Relaxed structures: Pm-3m FeCo(110) on Ia-3 Sc2O3(110)

6 cells of FeCo(110) on 1 of Sc2O3(110), with [001] along [1-1-1]; the film is strained by +0.5% and +0.5% in the plane and −0.5% along its normal. The learned potential PET-MAD placed the film on the substrate, for up to three pairs of terminations. DFT then relaxed up to 6 Å on each side of the interface, with the rest of the substrate held and the rest of the film rigid, and the same atoms of each slab alone.

The interface (36 Co, 36 Fe, 72 O and 48 Sc atoms), relaxed in r2SCAN+rVV10:
192
Lattice="8.5228 0 0 -2.8409 8.0354 0 0 0 44.8" pbc="T T F"
O 0.885 1.275 6.74
O 0.315 6.831 6.735
O 5.252 0.991 6.825
Sc 4.626 2.942 6.856
O 3.568 4.7 6.897
Sc 7.327 1.28 7.041
Sc 1.642 5.369 7.018
O 6.525 3.292 7.053
O 4.826 7.355 7.097
Sc -1.615 7.319 7.185
Sc 4.08 0.155 8.239
O 0.819 4.048 8.22
O 3.53 2.274 8.379
Sc 1.431 2.044 8.543
O 6.374 5.714 8.529
Sc 4.32 6.022 8.479
O 2.201 6.366 8.646
Sc -1.215 3.912 8.84
O 2.016 0.049 8.899
O -0.637 1.825 8.909
O 4.854 0.717 10.141
Sc 1.647 4.875 10.111
O 3.778 4.79 10.228
O 4.861 7.302 10.158
Sc -1.639 6.75 10.329
Sc 4.061 2.735 10.354
O 6.09 3.157 10.411
O 1.902 2.85 10.487
O -0.4 5.02 10.486
Sc 6.887 1.134 10.578
O -0.671 7.935 11.723
O 1.902 5.987 11.797
Sc 4.059 6.17 11.797
Sc 4.261 0 12.045
O -0.413 2.155 11.971
Sc -1.421 4.018 12.045
O 6.095 5.88 12.119
Sc 1.623 1.865 12.293
O 3.78 2.048 12.293
O 6.353 0.101 12.367
Sc -1.218 6.888 13.536
O 6.095 3.023 13.621
O 3.78 5.217 13.626
O -0.413 4.885 13.695
Sc 7.305 1.291 13.785
Sc 1.623 5.309 13.785
O 0.818 0.727 13.948
O 1.902 3.248 13.875
O 0.818 7.311 13.943
Sc 4.059 3.157 14.033
O 3.659 8.032 15.202
Sc 6.9 4.161 15.276
O -2.17 6.255 15.276
O 3.512 1.679 15.451
Sc 1.421 2.009 15.524
Sc 4.261 6.027 15.524
O -0.671 2.338 15.598
O 4.864 4.021 15.846
O 2.17 5.798 15.773
Sc 1.623 7.892 15.773
Sc 7.305 0.861 17.016
O 2.023 3.291 17.1
O -0.818 4.742 17.106
O 0.939 0.77 17.174
Sc 4.059 2.727 17.264
Sc -1.623 6.744 17.264
O 5.269 0.995 17.428
O 4.743 6.836 17.422
O 0.413 7.168 17.354
Sc 1.218 5.165 17.512
O 5.01 3.917 18.682
O 7.584 1.969 18.755
Sc 1.218 2.152 18.756
O 2.428 6.173 18.93
Sc 4.261 0 19.004
Sc -1.421 4.018 19.004
O 3.254 1.862 19.078
O 0.671 4.119 19.326
Sc 4.464 5.883 19.252
O -1.902 6.066 19.252
Sc 4.464 2.87 20.495
O 0.939 1.2 20.585
O 0.413 7.04 20.58
O 5.269 0.867 20.654
Sc 7.305 1.291 20.743
Sc 1.623 5.309 20.743
O 4.743 7.266 20.834
O 6.5 3.294 20.902
O 3.659 4.745 20.907
Sc -1.623 7.174 20.992
O 0.811 4.03 22.147
Sc 4.047 0.154 22.243
O 3.532 2.238 22.232
Sc 1.432 2.018 22.427
O 6.355 5.689 22.407
Sc 4.266 6.02 22.454
O 2.175 6.371 22.553
O 7.861 1.79 22.734
Sc -1.198 3.865 22.706
O 2.003 0.002 22.791
Sc 1.661 4.91 23.981
O 4.828 0.745 24.085
O 3.794 4.784 24.064
O 4.851 7.327 24.053
Sc -1.644 6.705 24.249
Sc 4.078 2.743 24.258
O 1.945 2.854 24.282
O 6.123 3.132 24.33
O -0.389 5.011 24.391
Sc 6.871 1.145 24.515
O -0.704 7.911 25.53
Sc 4.032 6.244 25.603
O 2.003 5.991 25.705
Sc 1.599 1.75 25.882
O -0.377 2.092 25.88
Sc -1.346 3.983 25.87
Sc 1.337 7.927 25.937
O 5.953 5.658 25.972
O 6.271 0.192 26.297
O 3.693 2.057 26.305
Fe 5.563 5.657 27.94
Fe 5.484 1.636 28.048
Fe -0.242 1.759 27.999
Fe 2.491 5.664 28
Fe 2.742 1.68 28.233
Co 4.065 3.725 28.19
Co 4.003 7.654 28.171
Co -1.526 7.78 28.212
Co 1.194 3.659 28.323
Fe -0.168 5.661 28.275
Co 6.901 3.681 28.406
Co 1.193 7.657 28.492
Co 6.906 1.649 30.135
Fe 2.664 3.684 30.146
Co 4.069 5.685 30.103
Fe 5.485 7.69 30.058
Co 1.218 1.66 30.161
Co 4.092 1.667 30.198
Fe -0.181 3.663 30.222
Fe 5.444 3.674 30.163
Co -1.64 5.691 30.181
Co 1.235 5.672 30.215
Fe -0.248 7.688 30.231
Fe 2.698 7.681 30.19
Fe -0.201 1.662 32.145
Fe 5.471 5.683 32.14
Fe 2.642 1.662 32.155
Fe 5.5 1.661 32.162
Co 1.237 3.674 32.178
Co 4.064 3.671 32.172
Co 6.898 3.675 32.171
Fe -0.202 5.682 32.169
Fe 2.666 5.683 32.152
Co -1.641 7.692 32.176
Co 1.232 7.69 32.18
Co 4.085 7.691 32.164
Co 1.226 1.664 34.151
Co 4.066 1.664 34.151
Co 6.907 1.664 34.151
Fe -0.195 3.673 34.151
Fe 2.646 3.673 34.151
Fe 5.487 3.673 34.151
Co -1.615 5.681 34.151
Co 1.226 5.681 34.151
Co 4.066 5.681 34.151
Fe -0.195 7.69 34.151
Fe 2.646 7.69 34.151
Fe 5.487 7.69 34.151
Fe -0.195 1.664 36.141
Fe 2.646 1.664 36.141
Fe 5.487 1.664 36.141
Co 1.226 3.673 36.141
Co 4.067 3.673 36.141
Co 6.907 3.673 36.141
Fe -0.195 5.681 36.141
Fe 2.646 5.681 36.141
Fe 5.487 5.681 36.141
Co -1.615 7.69 36.141
Co 1.226 7.69 36.141
Co 4.066 7.69 36.141
Co 1.226 1.664 38.13
Co 4.066 1.664 38.13
Co 6.907 1.664 38.13
Fe -0.195 3.673 38.13
Fe 2.646 3.673 38.13
Fe 5.487 3.673 38.13
Co -1.615 5.681 38.13
Co 1.226 5.681 38.13
Co 4.066 5.681 38.13
Fe -0.195 7.69 38.13
Fe 2.646 7.69 38.13
Fe 5.487 7.69 38.13

The strained slab of Pm-3m FeCo(110) alone (36 Co and 36 Fe atoms), relaxed in r2SCAN+rVV10:
72
Lattice="8.5228 0 0 -2.8409 8.0354 0 0 0 23.04" pbc="T T F"
Fe -0.099 1.734 6.529
Fe 2.742 1.734 6.529
Fe 5.582 1.734 6.529
Fe -0.1 5.751 6.529
Fe 2.741 5.751 6.529
Fe 5.582 5.751 6.529
Co 1.321 3.743 6.631
Co 4.162 3.743 6.631
Co 7.003 3.743 6.631
Co -1.52 7.76 6.631
Co 1.321 7.76 6.631
Co 4.162 7.76 6.631
Co 1.321 1.735 8.537
Co 4.162 1.735 8.537
Co 7.003 1.735 8.537
Fe -0.099 3.744 8.514
Fe 2.742 3.744 8.514
Fe 5.582 3.744 8.514
Co -1.52 5.753 8.537
Co 1.321 5.753 8.537
Co 4.162 5.753 8.537
Fe -0.1 7.761 8.514
Fe 2.742 7.761 8.514
Fe 5.582 7.761 8.514
Fe -0.099 1.732 10.524
Fe 2.742 1.732 10.524
Fe 5.582 1.732 10.524
Co 1.321 3.741 10.53
Co 4.162 3.741 10.53
Co 7.003 3.741 10.53
Fe -0.1 5.75 10.524
Fe 2.742 5.75 10.524
Fe 5.582 5.75 10.524
Co -1.52 7.759 10.53
Co 1.321 7.759 10.53
Co 4.162 7.759 10.53
Co 1.321 1.733 12.515
Co 4.162 1.733 12.515
Co 7.003 1.733 12.515
Fe -0.1 3.742 12.515
Fe 2.742 3.742 12.515
Fe 5.582 3.742 12.515
Co -1.52 5.75 12.515
Co 1.321 5.75 12.515
Co 4.162 5.75 12.515
Fe -0.099 7.759 12.515
Fe 2.742 7.759 12.515
Fe 5.582 7.759 12.515
Fe -0.1 1.733 14.504
Fe 2.741 1.733 14.504
Fe 5.582 1.733 14.504
Co 1.321 3.742 14.504
Co 4.162 3.742 14.504
Co 7.003 3.742 14.504
Fe -0.1 5.75 14.504
Fe 2.742 5.75 14.504
Fe 5.582 5.75 14.504
Co -1.52 7.759 14.504
Co 1.321 7.759 14.504
Co 4.162 7.759 14.504
Co 1.321 1.733 16.494
Co 4.162 1.733 16.494
Co 7.003 1.733 16.494
Fe -0.1 3.742 16.494
Fe 2.742 3.742 16.494
Fe 5.582 3.742 16.494
Co -1.52 5.75 16.494
Co 1.321 5.75 16.494
Co 4.162 5.75 16.494
Fe -0.099 7.759 16.494
Fe 2.742 7.759 16.494
Fe 5.582 7.759 16.494

The interface (36 Co, 36 Fe, 72 O and 48 Sc atoms), relaxed in r2SCAN+rVV10:
192
Lattice="8.5228 0 0 -2.8409 8.0354 0 0 0 44.8" pbc="T T F"
O 5.066 3.939 6.607
O 7.678 1.97 6.689
O 3.161 1.71 6.84
O 2.603 6.439 6.822
Sc 1.154 2.233 6.861
Sc 7.046 3.997 7.03
Sc 1.405 8.003 7.043
O 0.702 4.106 7.17
Sc 4.493 5.791 7.196
O -1.932 6.009 7.19
Sc 4.391 2.844 8.201
O 0.416 7.025 8.436
O 5.226 0.878 8.494
O 0.933 1.186 8.516
Sc 1.641 5.304 8.511
Sc 7.297 1.265 8.594
O 3.645 4.728 8.74
O 6.461 3.25 8.797
Sc -1.66 7.117 8.843
O 4.749 7.262 8.754
O 0.826 4.019 10.001
Sc 4.036 0.143 10.137
O 3.503 2.229 10.074
O 6.346 5.679 10.284
Sc 1.421 2.01 10.375
Sc 4.25 6.023 10.359
O 2.167 6.352 10.399
O 7.85 1.783 10.6
Sc -1.213 3.865 10.598
O -0.802 8.019 10.669
Sc 1.623 4.879 11.821
O 4.864 0.724 11.911
O 4.864 7.308 11.906
O 3.78 4.787 11.98
Sc 4.059 2.727 12.07
Sc -1.623 6.744 12.07
O 1.902 2.818 12.228
O 6.095 3.15 12.16
O -0.413 5.013 12.233
Sc 6.9 1.148 12.318
O -0.671 7.935 13.487
O 1.902 5.987 13.561
Sc 4.059 6.17 13.561
O -0.413 2.155 13.736
Sc 4.261 0 13.809
Sc -1.421 4.018 13.809
O 6.095 5.88 13.883
O 6.353 0.101 14.131
Sc 1.623 1.865 14.058
O 3.78 2.048 14.058
Sc -1.218 6.888 15.301
O 6.095 3.023 15.386
O 3.78 5.217 15.391
Sc 7.305 1.291 15.549
O -0.413 4.885 15.459
Sc 1.623 5.309 15.549
O 1.902 3.248 15.639
O 0.818 0.727 15.713
O 0.818 7.311 15.708
Sc 4.059 3.157 15.797
Sc 6.9 4.161 17.041
O -2.17 6.255 17.04
O 3.659 8.032 16.967
O 3.512 1.679 17.215
Sc 1.421 2.009 17.289
Sc 4.261 6.027 17.289
O -0.671 2.338 17.363
O 2.17 5.798 17.537
Sc 1.623 7.892 17.537
O 4.864 4.021 17.611
Sc 7.305 0.861 18.78
O 0.939 0.77 18.939
O 2.023 3.291 18.865
O -0.818 4.742 18.87
Sc 4.059 2.727 19.029
Sc -1.623 6.744 19.029
O 0.413 7.168 19.119
O 5.269 0.995 19.192
O 4.743 6.836 19.187
Sc 1.218 5.165 19.277
O 5.01 3.917 20.446
O 7.584 1.969 20.52
Sc 1.218 2.152 20.52
O 2.428 6.173 20.695
Sc 4.261 0 20.768
O 3.254 1.862 20.842
Sc -1.421 4.018 20.768
Sc 4.464 5.883 21.017
O -1.902 6.066 21.017
O 0.671 4.119 21.09
Sc 4.476 2.876 22.248
O 0.941 1.163 22.322
O 0.4 7.028 22.326
O 5.28 0.863 22.376
Sc 7.299 1.291 22.472
Sc 1.639 5.312 22.482
O 4.76 7.253 22.62
O 6.509 3.308 22.697
O 3.666 4.742 22.652
Sc -1.635 7.161 22.743
O 3.46 2.214 23.912
O 0.812 4.028 23.914
Sc 4.059 0.132 23.951
Sc 1.433 2.006 24.203
O 6.378 5.677 24.219
Sc 4.259 5.978 24.296
O 2.206 6.354 24.265
O 7.875 1.813 24.417
O 2.01 0.005 24.606
Sc -1.179 3.891 24.587
O 4.983 0.806 25.571
Sc 1.717 4.85 25.622
O 3.796 4.659 25.792
Sc 4.057 2.644 25.931
Sc -1.643 6.758 25.924
O 4.839 7.244 25.894
Sc 6.871 1.059 25.953
O 1.869 2.799 26.059
O -0.227 5.197 26.19
O 6.247 3.138 26.276
Fe 1.559 2.851 27.961
Fe 4.388 7.037 27.985
Co -0.944 3.675 28.112
Fe 5.24 4.344 28.102
Fe 0.429 5.749 28.073
Co 2.87 4.995 28.228
Co 1.929 7.738 28.245
Fe 2.395 0.326 28.306
Co 0.044 0.977 28.374
Fe 6.15 1.698 28.391
Co 3.819 2.301 28.5
Co -1.875 6.389 28.461
Co 0.987 4.344 30.129
Fe 2.414 6.353 30.124
Co 6.677 0.303 30.219
Co 1.928 1.679 30.245
Fe -0.422 2.373 30.163
Fe 3.332 3.715 30.224
Fe -1.369 4.967 30.188
Co 4.767 5.683 30.174
Co 0.052 6.998 30.227
Fe 4.311 0.943 30.267
Co 5.711 3.036 30.255
Fe -2.338 7.708 30.272
Fe 2.409 0.323 32.21
Co 0.036 1.011 32.217
Fe 6.197 1.658 32.203
Co 3.826 2.338 32.217
Fe 1.454 3.02 32.19
Co -0.909 3.671 32.206
Fe 5.242 4.358 32.205
Co 2.876 5.026 32.202
Fe 0.521 5.663 32.182
Co -1.844 6.339 32.21
Fe 4.306 7.01 32.195
Co 1.942 7.668 32.214
Co 6.669 0.324 34.193
Fe 4.301 0.994 34.193
Co 1.934 1.664 34.193
Fe -0.434 2.333 34.193
Co 5.722 3.003 34.193
Fe 3.355 3.672 34.193
Co 0.987 4.342 34.193
Fe -1.38 5.012 34.193
Co 4.775 5.681 34.193
Fe 2.408 6.351 34.193
Co 0.04 7.021 34.193
Fe -2.327 7.69 34.193
Fe 2.408 0.324 36.182
Co 0.04 0.994 36.182
Fe 6.195 1.664 36.182
Co 3.828 2.333 36.182
Fe 1.461 3.003 36.182
Co -0.907 3.672 36.182
Fe 5.248 4.342 36.182
Co 2.881 5.012 36.182
Fe 0.513 5.681 36.182
Co -1.854 6.351 36.182
Fe 4.301 7.021 36.182
Co 1.934 7.69 36.182
Co 6.669 0.324 38.172
Fe 4.301 0.994 38.172
Co 1.934 1.664 38.172
Fe -0.434 2.333 38.172
Co 5.722 3.003 38.172
Fe 3.355 3.672 38.172
Co 0.987 4.342 38.172
Fe -1.38 5.012 38.172
Co 4.775 5.681 38.172
Fe 2.408 6.351 38.172
Co 0.04 7.021 38.172
Fe -2.327 7.69 38.172
